Relaxed structures: I41/a ZrGeO4(103) on Fddd RuAl2(111)

1 cell of ZrGeO4(103) on 2 of RuAl2(111), with [010] along [10-1]; the film is strained by +2.9% and −1.1% in the plane and −0.6% along its normal. The learned potential PET-MAD placed the film on the substrate, for up to three pairs of terminations. DFT then relaxed up to 6 Å on each side of the interface, with the rest of the substrate held and the rest of the film rigid, and the same atoms of each slab alone.

The interface (48 Al, 14 Ge, 56 O, 24 Ru and 14 Zr atoms), relaxed in r2SCAN+rVV10:
156
Lattice="1.1943 4.8304 0 -9.2459 0 0 0 0 56" pbc="T T F"
Al -6.563 2.941 6.939
Al -1.94 2.941 6.939
Al -5.251 0.2 7.559
Al -0.628 0.2 7.559
Ru -4.286 2.543 7.988
Ru 0.337 2.543 7.988
Ru -6.568 4.467 8.958
Ru -1.945 4.467 8.958
Al -6.586 1.862 9.208
Al -1.963 1.862 9.208
Al -4.292 3.951 10.063
Al 0.331 3.951 10.063
Al -8.877 1.378 10.432
Al -4.254 1.378 10.432
Al -6.574 3.358 11.334
Al -1.951 3.358 11.334
Ru -6.623 0.806 11.67
Ru -2.001 0.806 11.67
Ru -4.315 2.799 12.564
Ru 0.308 2.799 12.564
Al -8.992 0.249 12.854
Al -4.369 0.249 12.854
Al -6.681 2.241 13.773
Al -2.058 2.241 13.773
Al -5.455 4.5 14.11
Al -0.832 4.5 14.11
Al -4.337 1.661 15.029
Al 0.285 1.661 15.029
Ru -7.82 3.942 15.32
Ru -3.198 3.942 15.32
Ru -6.703 1.103 16.238
Ru -2.08 1.103 16.238
Al -5.564 3.385 16.529
Al -0.941 3.385 16.529
Al -9.069 0.545 17.448
Al -4.446 0.545 17.448
Al -7.843 2.805 17.785
Al -3.22 2.805 17.785
Al -5.532 4.796 18.704
Al -0.909 4.796 18.704
Ru -5.586 2.247 18.995
Ru -0.963 2.247 18.995
Ru -7.897 4.239 19.913
Ru -3.275 4.239 19.913
Al -7.952 1.689 20.204
Al -3.329 1.689 20.204
Al -5.641 3.68 21.123
Al -1.018 3.68 21.123
Al -5.609 1.11 21.46
Al -0.986 1.11 21.46
Al -7.92 3.101 22.379
Al -3.297 3.101 22.379
Ru -7.975 0.552 22.669
Ru -3.352 0.552 22.669
Ru -5.651 2.558 23.553
Ru -1.021 2.553 23.56
Al -5.71 0.035 23.916
Al -1.088 0.026 23.934
Al -8.045 1.979 24.778
Al -3.387 1.951 24.79
Al -6.779 4.206 25.123
Al -2.177 4.179 25.106
Al -5.641 1.508 26.169
Ru -4.509 3.761 26.241
Al -1.017 1.399 26.251
Ru 0.109 3.708 26.3
Ru -7.923 0.908 27.144
Ru -3.399 0.864 27.147
Al -6.964 3.294 27.629
Al -2.127 3.253 27.652
Al -4.532 4.787 28.531
Al -0.081 1.397 29.219
Ge -3.507 1.693 29.329
O -1.581 2.572 29.415
O -4.163 3.396 29.746
O -6.028 0.984 30.041
Ge -6.67 2.76 30.042
O -8.484 2.512 30.385
O -3.413 0.528 30.725
O -0.416 0.297 30.752
Zr -0.867 3.718 31.108
O -6.025 3.377 31.637
Zr -4.277 4.579 31.676
O -2.791 3.048 31.92
Ge -8.878 0.779 32.326
O -7.158 1.111 32.447
O -0.486 2.318 32.643
O -2.145 0.11 32.915
O -4.688 1.287 32.991
Ge -2.971 1.687 33.05
O -7.843 4.219 33.439
Zr -6.378 2.625 33.725
O -4.614 3.837 33.742
O -2.289 2.372 34.54
Zr -0.513 3.575 34.533
O -8.304 1.987 34.724
O -3.388 0.1 35.247
Ge -3.923 4.544 35.211
O -5.911 1.299 35.391
O -6.452 3.881 35.692
O -0.923 0.248 35.835
Ge -8.439 0.636 35.87
O -4.051 3.2 36.377
Zr -2.598 1.582 36.59
O -0.839 2.81 36.564
Zr -5.974 2.538 37.324
O -7.733 1.31 37.352
O -4.523 0.921 37.538
Ge -0.135 3.486 38.045
O -7.651 3.873 38.081
O -2.123 0.241 38.225
O -2.663 2.823 38.526
O -5.186 4.021 38.669
Ge -3.456 4.408 38.704
O -0.262 2.143 39.211
Zr -8.056 0.524 39.424
O -6.296 1.752 39.398
O -3.945 0.252 40.186
Zr -2.186 1.481 40.158
O 0.459 4.693 40.372
Ge -5.593 2.429 40.879
O -3.863 2.815 40.915
O -6.386 4.013 41.059
O -8.121 1.765 41.36
O -1.398 2.963 41.503
Ge 0.332 3.35 41.537
O -5.72 1.085 42.045
O -2.508 0.694 42.232
Zr -3.073 4.297 42.258
Zr -7.643 0.423 42.992
O -8.208 4.025 43.02
O -4.998 3.635 43.206
Ge -1.85 1.362 43.74
O -0.102 1.752 43.766
O -2.579 2.967 43.941
O -4.258 0.707 44.177
O -6.853 1.898 44.292
Ge -5.113 2.249 44.303
O -1.912 0.024 44.93
Zr 0.665 3.255 45.052
O -6.819 4.48 45.054
O -4.497 3.047 45.764
Zr -2.625 4.17 45.971
O -1.147 2.562 46.138
Ge -7.14 0.294 46.427
O -5.453 0.757 46.46
O -7.872 1.917 46.664
O 0.651 4.501 47.192
O -3.015 0.887 47.357
Ge -1.287 1.291 47.398
Zr -4.668 2.291 47.743
O -6.084 3.996 47.747
O -3.146 3.479 47.846
Zr -7.841 2.914 48.409
O -0.373 1.939 48.766
O -6.285 1.93 49.044

The slab of Fddd RuAl2(111) alone (48 Al and 24 Ru atoms), relaxed in r2SCAN+rVV10:
72
Lattice="1.1943 4.8304 0 -9.2459 0 0 0 0 34.56" pbc="T T F"
Al -6.563 2.941 6.6
Al -1.94 2.941 6.6
Al -5.251 0.2 7.221
Al -0.628 0.2 7.221
Ru -4.286 2.543 7.649
Ru 0.337 2.543 7.649
Ru -6.568 4.467 8.619
Ru -1.945 4.467 8.619
Al -6.586 1.862 8.87
Al -1.963 1.862 8.87
Al -4.292 3.951 9.724
Al 0.331 3.951 9.724
Al -8.877 1.378 10.094
Al -4.254 1.378 10.094
Al -6.574 3.358 10.995
Al -1.951 3.358 10.995
Ru -6.623 0.806 11.331
Ru -2.001 0.806 11.331
Ru -4.315 2.799 12.225
Ru 0.308 2.799 12.225
Al -8.992 0.249 12.516
Al -4.369 0.249 12.516
Al -6.681 2.241 13.434
Al -2.058 2.241 13.434
Al -5.455 4.5 13.771
Al -0.832 4.5 13.771
Al -4.337 1.661 14.69
Al 0.285 1.661 14.69
Ru -7.82 3.942 14.981
Ru -3.198 3.942 14.981
Ru -6.703 1.103 15.9
Ru -2.08 1.103 15.9
Al -5.564 3.385 16.191
Al -0.941 3.385 16.191
Al -9.069 0.545 17.109
Al -4.446 0.545 17.109
Al -7.843 2.805 17.446
Al -3.22 2.805 17.446
Al -5.532 4.796 18.365
Al -0.909 4.796 18.365
Ru -5.586 2.247 18.656
Ru -0.963 2.247 18.656
Ru -7.897 4.239 19.575
Ru -3.275 4.239 19.575
Al -7.952 1.689 19.865
Al -3.329 1.689 19.865
Al -5.641 3.68 20.784
Al -1.018 3.68 20.784
Al -5.609 1.11 21.121
Al -0.986 1.11 21.121
Al -7.92 3.101 22.04
Al -3.297 3.101 22.04
Ru -7.975 0.552 22.331
Ru -3.352 0.552 22.331
Ru -5.659 2.551 23.232
Ru -1.036 2.551 23.232
Al -4.516 4.83 23.559
Al 0.107 4.83 23.559
Al -8.036 1.985 24.454
Al -3.413 1.985 24.454
Al -6.792 4.225 24.827
Al -2.168 4.225 24.827
Al -5.697 1.515 25.678
Al -1.074 1.515 25.678
Ru -4.518 3.738 25.959
Ru 0.105 3.738 25.958
Ru -7.998 0.842 26.894
Ru -3.376 0.842 26.894
Al -7.031 3.179 27.322
Al -2.407 3.179 27.322
Al -5.711 0.449 27.963
Al -1.089 0.448 27.963

The strained slab of I41/a ZrGeO4(103) alone (14 Ge, 56 O and 14 Zr atoms), relaxed in r2SCAN+rVV10:
84
Lattice="1.1943 4.8304 0 -9.2459 0 0 0 0 33.6" pbc="T T F"
O -1.653 2.596 6.983
O -4.59 2.983 7.277
O -8.007 2.754 7.486
Ge -3.133 1.999 7.619
O -6.031 0.801 7.689
Ge -6.338 2.495 7.834
O -3.337 0.319 8.054
Zr -0.461 3.599 8.38
O -0.317 0.288 8.456
Zr -4.233 4.579 9.223
O -2.833 2.782 9.319
O -5.962 3.376 9.343
Ge -8.784 0.739 9.925
O -7.059 1.096 10.064
O -0.258 2.384 10.091
O -0.946 4.821 10.418
O -4.625 1.22 10.543
Ge -2.904 1.556 10.664
O -7.736 4.258 11.136
Zr -6.299 2.619 11.349
O -4.477 3.771 11.33
O -2.159 2.326 12.052
Zr -0.398 3.568 12.052
O -8.219 1.966 12.303
O -3.288 0.072 12.822
Ge -3.823 4.516 12.786
O -5.811 1.27 12.966
O -6.352 3.853 13.267
O -0.823 0.22 13.41
Ge -8.339 0.607 13.444
O -3.951 3.172 13.952
O -0.739 2.782 14.139
Zr -2.498 1.554 14.165
O -7.633 1.282 14.927
Zr -5.874 2.51 14.899
O -4.423 0.892 15.112
Ge -0.035 3.458 15.62
O -7.551 3.844 15.656
O -2.022 0.212 15.8
O -2.563 2.795 16.101
O -5.086 3.992 16.244
Ge -3.356 4.38 16.278
O -0.162 2.114 16.786
Zr -7.956 0.496 16.999
O -6.197 1.724 16.973
Zr -2.086 1.452 17.733
O -3.845 0.224 17.761
O 0.559 4.664 17.946
Ge -5.493 2.4 18.454
O -3.763 2.786 18.49
O -6.286 3.985 18.634
O -8.021 1.737 18.934
O -1.298 2.934 19.078
Ge 0.432 3.322 19.112
O -5.62 1.056 19.62
O -2.408 0.666 19.807
Zr -2.973 4.268 19.833
Zr -7.543 0.394 20.567
O -8.108 3.996 20.595
O -4.899 3.607 20.78
Ge -1.75 1.333 21.315
O -0.002 1.723 21.341
O -2.479 2.939 21.515
O -4.158 0.678 21.752
O -6.753 1.87 21.866
Ge -5.013 2.22 21.878
O -0.618 4.825 22.505
Zr 0.765 3.227 22.627
O -6.719 4.452 22.628
O -4.397 3.019 23.339
Zr -2.525 4.142 23.546
O -1.047 2.534 23.712
Ge -7.04 0.266 24.002
O -5.353 0.729 24.035
O -7.772 1.888 24.239
O 0.751 4.472 24.767
O -2.915 0.858 24.931
Ge -1.187 1.262 24.973
Zr -4.568 2.263 25.318
O -5.984 3.968 25.322
O -3.046 3.45 25.421
Zr -7.741 2.885 25.984
O -0.273 1.91 26.341
O -6.185 1.901 26.619

The interface (48 Al, 14 Ge, 56 O, 24 Ru and 14 Zr atoms), relaxed in r2SCAN+rVV10:
156
Lattice="1.1943 4.8304 0 -9.2459 0 0 0 0 56" pbc="T T F"
Al -6.563 2.941 7.036
Al -1.94 2.941 7.036
Al -5.251 0.2 7.656
Al -0.628 0.2 7.656
Ru -4.286 2.543 8.085
Ru 0.337 2.543 8.085
Ru -6.568 4.467 9.055
Ru -1.945 4.467 9.055
Al -6.586 1.862 9.305
Al -1.963 1.862 9.305
Al -4.292 3.951 10.16
Al 0.331 3.951 10.16
Al -8.877 1.378 10.529
Al -4.254 1.378 10.529
Al -6.574 3.358 11.431
Al -1.951 3.358 11.431
Ru -6.623 0.806 11.767
Ru -2.001 0.806 11.767
Ru -4.315 2.799 12.661
Ru 0.308 2.799 12.661
Al -8.992 0.249 12.951
Al -4.369 0.249 12.951
Al -6.681 2.241 13.87
Al -2.058 2.241 13.87
Al -5.455 4.5 14.207
Al -0.832 4.5 14.207
Al -4.337 1.661 15.126
Al 0.285 1.661 15.126
Ru -7.82 3.942 15.417
Ru -3.198 3.942 15.417
Ru -6.703 1.103 16.335
Ru -2.08 1.103 16.335
Al -5.564 3.385 16.626
Al -0.941 3.385 16.626
Al -9.069 0.545 17.545
Al -4.446 0.545 17.545
Al -7.843 2.805 17.882
Al -3.22 2.805 17.882
Al -5.532 4.796 18.801
Al -0.909 4.796 18.801
Ru -5.586 2.247 19.092
Ru -0.963 2.247 19.092
Ru -7.897 4.239 20.01
Ru -3.275 4.239 20.01
Al -7.952 1.689 20.301
Al -3.329 1.689 20.301
Al -5.641 3.68 21.22
Al -1.018 3.68 21.22
Al -5.609 1.11 21.557
Al -0.986 1.11 21.557
Al -7.92 3.101 22.476
Al -3.297 3.101 22.476
Ru -7.975 0.552 22.766
Ru -3.352 0.552 22.766
Ru -1.019 2.548 23.649
Ru -5.655 2.556 23.66
Al -5.74 0.035 23.995
Al -1.074 0.019 24.022
Al -8.032 1.936 24.879
Al -3.34 1.989 24.887
Al -2.166 4.263 25.157
Al -6.808 4.171 25.254
Al -5.602 1.532 26.253
Ru -4.518 3.753 26.319
Al -0.931 1.275 26.414
Ru 0.073 3.623 26.451
Ru -7.737 0.88 27.272
Ru -3.413 0.773 27.37
Al -2.442 3.053 27.416
Al -7.083 3.247 27.845
Al -4.322 4.742 28.631
Al -0.574 4.34 28.763
Ge -8.515 0.901 29.498
O -7.13 3.753 29.607
O -1.073 0.729 29.882
O -4.397 3.506 29.993
O -1.115 3.316 30.234
Zr -2.9 1.97 30.363
O -4.847 1.214 31.118
O -7.862 1.531 31.073
Zr -6.191 2.926 31.185
Ge -0.398 3.893 31.781
O -2.537 0.57 31.998
O -7.921 4.176 32.001
O -3.003 3.164 32.237
Ge -3.7 4.796 32.405
O -5.426 4.395 32.468
O -0.584 2.481 32.865
Zr -8.331 0.917 33.156
O -6.527 2.1 33.18
O -4.251 0.647 33.908
Zr -2.485 1.859 33.91
O -1.054 0.267 34.127
Ge -5.875 2.835 34.647
O -4.145 3.193 34.683
O -6.692 4.408 34.805
O -8.418 2.158 35.096
O -1.695 3.356 35.24
Ge 0.035 3.743 35.274
O -6.017 1.478 35.782
O -2.805 1.087 35.968
Zr -3.37 4.69 35.995
Zr -7.94 0.816 36.729
O 0.741 4.418 36.756
O -5.295 4.028 36.942
Ge -2.101 1.764 37.45
O -0.371 2.15 37.486
O -2.894 3.348 37.629
O -4.63 1.1 37.93
O -7.152 2.298 38.074
Ge -5.423 2.685 38.108
O -2.228 0.42 38.616
O -8.263 0.029 38.803
Zr 0.418 3.632 38.828
O -4.717 3.36 39.59
Zr -2.958 4.588 39.563
O -1.507 2.97 39.776
Ge -7.559 0.706 40.284
O -5.829 1.092 40.32
O -8.352 2.29 40.463
O -0.842 0.043 40.764
O -3.364 1.24 40.908
Ge -1.635 1.628 40.942
O -6.492 4.192 41.45
O -3.28 3.802 41.636
Zr -5.039 2.574 41.663
O -0.929 2.302 42.424
Zr 0.83 3.53 42.397
O -6.965 1.912 42.61
Ge -2.576 4.478 43.118
O -2.041 0.034 43.154
O -4.564 1.232 43.297
O -5.105 3.815 43.598
O -8.813 0.203 43.702
Ge -7.089 0.576 43.779
O -2.729 3.13 44.259
Zr -1.228 1.544 44.453
O 0.566 2.751 44.456
Zr -4.671 2.433 45.216
O -6.41 1.258 45.272
O -3.212 0.85 45.444
Ge -7.993 3.43 45.948
O -0.685 0.215 46.061
O -6.263 3.849 46.054
O -1.27 2.711 46.293
Ge -1.981 4.316 46.572
O -3.697 3.778 46.685
O -8.151 2.284 47.25
O -5.04 1.7 47.445
Zr -6.909 0.515 47.493
Zr -0.906 1.36 47.926
O -1.213 4.822 48.013
Ge -4.001 2.852 48.328
O -8.615 0.317 48.556
O -2.435 2.454 48.903
O -4.938 4.147 48.964

The strained slab of I41/a ZrGeO4(103) alone (14 Ge, 56 O and 14 Zr atoms), relaxed in r2SCAN+rVV10:
84
Lattice="1.1943 4.8304 0 -9.2459 0 0 0 0 33.6" pbc="T T F"
O -6.806 4.028 7.031
O -1.25 0.896 7.093
O -4.325 3.045 7.448
Ge -8.931 0.499 7.66
O -1.281 3.36 7.98
Zr -2.78 1.998 8.058
Zr -6.023 2.836 8.495
O -7.899 1.647 8.551
O -4.784 1.06 8.742
O -8.047 4.407 9.308
Ge -0.516 3.872 9.423
O -2.428 0.642 9.704
O -3.003 3.135 9.936
O -5.478 4.328 9.935
Ge -3.752 4.751 10.047
O -0.482 2.507 10.553
O -6.526 2.086 10.722
Zr -8.266 0.922 10.767
O -4.261 0.605 11.54
Zr -2.464 1.81 11.54
O -0.969 0.217 11.734
Ge -5.85 2.775 12.212
O -4.127 3.152 12.294
O -6.627 4.377 12.371
O -8.381 2.121 12.704
O -1.657 3.318 12.848
Ge 0.072 3.706 12.882
O -5.979 1.44 13.39
O -2.768 1.05 13.576
Zr -3.333 4.652 13.602
Zr -7.903 0.778 14.337
O 0.778 4.38 14.364
O -5.258 3.991 14.55
Ge -2.064 1.726 15.058
O -0.334 2.112 15.094
O -2.857 3.311 15.237
O -4.593 1.063 15.538
O -7.115 2.26 15.682
Ge -5.386 2.648 15.716
O -2.191 0.382 16.224
Zr 0.455 3.594 16.436
O -7.031 4.822 16.41
O -4.68 3.322 17.198
Zr -2.921 4.551 17.171
O -1.47 2.933 17.384
Ge -7.522 0.668 17.892
O -5.792 1.054 17.928
O -8.315 2.253 18.071
O -0.804 0.005 18.372
O -3.327 1.202 18.516
Ge -1.597 1.59 18.55
O -6.455 4.155 19.058
O -3.243 3.765 19.244
Zr -5.002 2.537 19.27
O -0.891 2.264 20.032
Zr -8.378 3.493 20.005
O -6.928 1.875 20.218
Ge -2.539 4.441 20.726
O -0.809 4.827 20.762
O -4.527 1.195 20.905
O -5.068 3.778 21.206
O -8.776 0.165 21.31
Ge -7.052 0.539 21.387
O -2.692 3.093 21.867
Zr -1.191 1.506 22.06
O 0.603 2.714 22.064
Zr -4.634 2.395 22.824
O -6.372 1.22 22.88
O -3.175 0.813 23.052
Ge -7.956 3.393 23.556
O -0.648 0.178 23.669
O -6.226 3.811 23.662
O -1.233 2.673 23.901
Ge -1.944 4.278 24.18
O -3.659 3.74 24.293
O -8.114 2.246 24.858
Zr -6.872 0.477 25.101
O -5.003 1.663 25.053
Zr -0.869 1.323 25.534
O -1.175 4.784 25.621
Ge -3.963 2.814 25.936
O -8.578 0.279 26.163
O -2.398 2.417 26.511
O -4.901 4.11 26.572

The interface (48 Al, 14 Ge, 56 O, 24 Ru and 14 Zr atoms), relaxed in r2SCAN+rVV10:
156
Lattice="1.1943 4.8304 0 -9.2459 0 0 0 0 56" pbc="T T F"
Al -6.563 2.941 7.16
Al -1.94 2.941 7.16
Al -5.251 0.2 7.781
Al -0.628 0.2 7.781
Ru -4.286 2.543 8.209
Ru 0.337 2.543 8.209
Ru -6.568 4.467 9.179
Ru -1.945 4.467 9.179
Al -6.586 1.862 9.43
Al -1.963 1.862 9.43
Al -4.292 3.951 10.284
Al 0.331 3.951 10.284
Al -8.877 1.378 10.654
Al -4.254 1.378 10.654
Al -6.574 3.358 11.555
Al -1.951 3.358 11.555
Ru -6.623 0.806 11.891
Ru -2.001 0.806 11.891
Ru -4.315 2.799 12.785
Ru 0.308 2.799 12.785
Al -8.992 0.249 13.076
Al -4.369 0.249 13.076
Al -6.681 2.241 13.994
Al -2.058 2.241 13.994
Al -5.455 4.5 14.332
Al -0.832 4.5 14.332
Al -4.337 1.661 15.25
Al 0.285 1.661 15.25
Ru -7.82 3.942 15.541
Ru -3.198 3.942 15.541
Ru -6.703 1.103 16.46
Ru -2.08 1.103 16.46
Al -5.564 3.385 16.75
Al -0.941 3.385 16.75
Al -9.069 0.545 17.669
Al -4.446 0.545 17.669
Al -7.843 2.805 18.006
Al -3.22 2.805 18.006
Al -5.532 4.796 18.925
Al -0.909 4.796 18.925
Ru -5.586 2.247 19.216
Ru -0.963 2.247 19.216
Ru -7.897 4.239 20.134
Ru -3.275 4.239 20.134
Al -7.952 1.689 20.425
Al -3.329 1.689 20.425
Al -5.641 3.68 21.344
Al -1.018 3.68 21.344
Al -5.609 1.11 21.681
Al -0.986 1.11 21.681
Al -7.92 3.101 22.6
Al -3.297 3.101 22.6
Ru -7.975 0.552 22.891
Ru -3.352 0.552 22.891
Ru -1.041 2.547 23.808
Ru -5.648 2.55 23.788
Al -5.698 0.017 24.133
Al -1.106 0.01 24.144
Al -8.014 1.989 25.016
Al -3.452 1.959 24.982
Al -6.788 4.246 25.297
Al -2.172 4.164 25.371
Al -1.073 1.496 26.311
Al -5.646 1.361 26.411
Ru -4.493 3.668 26.546
Ru 0.068 3.741 26.565
Ru -8.041 0.858 27.342
Ru -3.329 0.853 27.442
Al -7.021 3.093 27.665
Al -2.298 3.231 27.917
Al -0.835 0.503 28.713
Al -5.295 4.556 28.743
O -5.937 2.932 29.433
Zr -4.198 1.611 29.642
O -2.448 2.813 29.721
O -6.198 0.505 30.401
O -0.269 1.047 30.386
Zr -7.807 2.233 30.355
O -0.064 3.641 31.068
O -3.688 0.234 31.225
Ge -1.808 3.422 31.235
O -4.307 2.725 31.608
O -6.915 3.791 31.734
Ge -5.224 4.213 31.807
O -1.916 2.015 32.314
Zr -0.5 0.342 32.382
O -7.902 1.466 32.412
O -5.617 0.127 33.187
Zr -3.851 1.343 33.187
O -1.252 4.471 33.327
Ge -7.276 2.257 33.885
O -5.549 2.671 33.925
O -8.12 3.803 34.069
O -0.545 1.562 34.375
O -3.067 2.81 34.541
Ge -1.322 3.157 34.546
O -7.396 0.92 35.054
O -4.184 0.529 35.241
Zr -4.749 4.132 35.267
Zr -0.073 0.258 36.001
O -0.638 3.86 36.029
O -6.674 3.47 36.214
Ge -3.48 1.206 36.722
O -1.75 1.592 36.758
O -4.273 2.79 36.902
O -6.008 0.542 37.203
O -8.531 1.74 37.346
Ge -6.801 2.127 37.38
O -2.413 4.692 37.888
Zr -0.961 3.074 38.101
O 0.798 4.302 38.075
Zr -4.337 4.03 38.835
O -6.096 2.802 38.863
O -2.886 2.412 39.048
Ge -8.938 0.148 39.556
O -7.208 0.534 39.592
O -0.485 1.732 39.736
O -1.026 4.315 40.037
O -4.743 0.682 40.18
Ge -3.013 1.07 40.214
O -7.871 3.634 40.722
Zr -6.418 2.016 40.935
O -4.659 3.244 40.909
O -2.308 1.744 41.697
Zr -0.548 2.972 41.669
O -8.344 1.354 41.882
Ge -3.955 3.92 42.39
O -2.225 4.306 42.426
O -5.943 0.674 42.569
O -6.484 3.257 42.87
Ge -8.471 0.012 43.048
O 0.24 4.455 43.014
O -4.082 2.576 43.556
Zr -2.654 0.961 43.786
O -0.895 2.202 43.782
O -7.815 0.755 44.505
Zr -5.996 1.911 44.485
O -4.558 0.277 44.699
Ge -0.144 2.974 45.165
O -7.67 3.311 45.299
O -0.908 4.537 45.417
O -2.804 2.139 45.752
O -5.24 3.44 45.772
Ge -3.514 3.792 45.906
O -6.327 1.154 46.492
O -0.218 1.748 46.511
Zr -6.863 4.786 46.614
O -2.731 4.241 47.37
Zr -2.588 0.935 47.464
O 0.288 4.221 47.791
Ge -5.954 2.046 47.995
Ge 0.082 2.536 48.204
O -6.241 3.744 48.158
O -4.295 1.756 48.373
O -7.703 1.558 48.555
O -1.392 1.943 48.856

The strained slab of I41/a ZrGeO4(103) alone (14 Ge, 56 O and 14 Zr atoms), relaxed in r2SCAN+rVV10:
84
Lattice="1.1943 4.8304 0 -9.2459 0 0 0 0 33.6" pbc="T T F"
O -6.099 2.595 6.975
O -2.764 2.603 7.266
Zr -4.538 1.625 7.602
O -0.011 1.069 8.18
O -6.305 0.542 8.281
Zr -7.718 2.241 8.272
Ge -1.854 3.251 8.633
O -0.127 3.655 8.673
O -3.792 0.038 8.842
O -4.518 2.617 9.359
O -6.937 3.773 9.558
Ge -5.252 4.24 9.596
O -1.995 1.984 9.898
Zr -0.523 0.371 10.047
O -7.89 1.477 10.254
O -5.575 0.059 10.971
Zr -3.813 1.283 10.969
O -1.241 4.514 11.096
Ge -7.283 2.286 11.711
O -5.544 2.644 11.727
O -8.14 3.825 11.848
O -0.562 1.572 12.089
O -3.045 2.784 12.264
Ge -1.3 3.175 12.281
O -7.397 0.903 12.818
O -4.185 0.513 13.005
Zr -4.75 4.116 13.031
Zr -0.074 0.241 13.765
O -0.639 3.843 13.793
O -6.676 3.454 13.978
Ge -3.481 1.189 14.486
O -1.752 1.575 14.522
O -4.275 2.774 14.665
O -6.01 0.526 14.966
O -8.532 1.723 15.11
Ge -6.803 2.111 15.144
O -2.414 4.676 15.652
O 0.797 4.286 15.839
Zr -0.962 3.058 15.865
O -6.097 2.786 16.627
Zr -4.338 4.014 16.599
O -2.887 2.396 16.812
Ge -8.939 0.131 17.32
O -7.209 0.517 17.356
O -0.486 1.716 17.499
O -1.027 4.299 17.8
O -4.744 0.665 17.944
Ge -3.015 1.053 17.978
O -7.872 3.618 18.486
Zr -6.419 2 18.699
O -4.66 3.228 18.672
Zr -0.55 2.956 19.433
O -2.309 1.728 19.46
O -8.345 1.338 19.646
Ge -3.957 3.904 20.154
O -2.227 4.29 20.19
O -5.944 0.658 20.333
O -6.485 3.241 20.634
O 0.238 4.438 20.778
Ge -7.278 4.826 20.812
O -4.084 2.56 21.32
Zr -2.655 0.945 21.549
O -0.896 2.185 21.546
Zr -5.997 1.894 22.248
O -7.816 0.739 22.269
O -4.559 0.26 22.463
Ge -0.146 2.958 22.928
O -7.671 3.294 23.063
O -0.91 4.52 23.181
O -2.805 2.123 23.516
O -5.241 3.423 23.536
Ge -3.515 3.776 23.67
O -6.329 1.138 24.256
O -0.219 1.732 24.275
Zr -6.864 4.769 24.377
O -2.732 4.225 25.134
Zr -2.589 0.919 25.228
O 0.287 4.205 25.555
Ge -5.955 2.029 25.759
O -6.242 3.727 25.922
Ge 0.081 2.52 25.968
O -4.296 1.74 26.137
O -7.705 1.541 26.319
O -1.393 1.927 26.62
